Relaxed structures: TaCo2B4

In TaCo2B4, every Co atom was replaced by Ni, Rh or Ir. Each began in the structure of TaCo2B4, and the atoms and the lattice relaxed within its symmetry.

TaIr2B4 (Immm), relaxed in PBEsol:
{"group": "Immm", "cell": {"a": 3.202, "b": 3.284, "c": 12.796}, "sites": [["B", "4i", 0, 0, 0.4297], ["B", "4j", 0, 0.5, 0.1466], ["Ir", "4j", 0, 0.5, 0.3161], ["Ta", "2a", 0, 0, 0]]}

TaIr2B4 (Immm), relaxed in HSE06:
{"group": "Immm", "cell": {"a": 3.2, "b": 3.282, "c": 12.812}, "sites": [["B", "4i", 0, 0, 0.4296], ["B", "4j", 0, 0.5, 0.147], ["Ir", "4j", 0, 0.5, 0.3157], ["Ta", "2a", 0, 0, 0]]}

TaIr2B4 (Immm), held on the lattice of TaCo2B4, relaxed in r2SCAN:
{"group": "Immm", "cell": {"a": 3.027, "b": 3.119, "c": 12.373}, "sites": [["B", "4i", 0, 0, 0.4309], ["B", "4j", 0, 0.5, 0.1449], ["Ir", "4j", 0, 0.5, 0.3157], ["Ta", "2a", 0, 0, 0]]}

TaIr2B4 (Immm), held on the lattice of TaCo2B4, relaxed in PBEsol:
{"group": "Immm", "cell": {"a": 3.021, "b": 3.105, "c": 12.357}, "sites": [["B", "4i", 0, 0, 0.431], ["B", "4j", 0, 0.5, 0.1449], ["Ir", "4j", 0, 0.5, 0.3157], ["Ta", "2a", 0, 0, 0]]}

TaIr2B4 (Immm), held on the lattice of TaCo2B4, relaxed in HSE06:
{"group": "Immm", "cell": {"a": 3.018, "b": 3.101, "c": 12.332}, "sites": [["B", "4i", 0, 0, 0.4309], ["B", "4j", 0, 0.5, 0.1451], ["Ir", "4j", 0, 0.5, 0.3155], ["Ta", "2a", 0, 0, 0]]}
